Relaxed crystal structures

TlFe2Cl6 (C2/c), relaxed in r2SCAN:
{"group": "C2/c", "cell": {"a": 13.153, "b": 13.752, "c": 6.244, "beta": 96.2}, "sites": [["Tl", "4e", 0, 0.1239, 0.25], ["Fe", "8f", 0.1999, 0.4228, 0.2506], ["Cl", "8f", 0.1202, 0.3013, 0.084], ["Cl", "8f", 0.1308, 0.0832, 0.7197], ["Cl", "8f", 0.1477, 0.4326, 0.5914]]}

TlFe2Cl6 (P-31m), relaxed in r2SCAN:
{"group": "P-31m", "cell": {"a": 6.29, "c": 7.154}, "sites": [["Tl", "1a", 0, 0, 0], ["Fe", "2d", "1/3", "2/3", 0.5], ["Cl", "6k", 0.3689, 0, 0.3069]]}

ZnMnTi2O6 (R3), relaxed in r2SCAN:
{"group": "R3", "cell": {"a": 5.098, "c": 14.029}, "sites": [["Zn", "3a", 0, 0, 0], ["Mn", "3a", 0, 0, 0.28], ["Ti", "3a", 0, 0, 0.4925], ["Ti", "3a", 0, 0, 0.7853], ["O", "9b", 0.0154, 0.6471, 0.06], ["O", "9b", 0.0436, 0.3497, 0.5505]]}

SrCrReO6 (P312), relaxed in r2SCAN:
{"group": "P312", "cell": {"a": 5.139, "c": 5.297}, "sites": [["Sr", "1a", 0, 0, 0], ["Cr", "1d", "1/3", "2/3", 0.5], ["Re", "1f", "2/3", "1/3", 0.5], ["O", "6l", 0.3888, 0.0121, 0.6997]]}
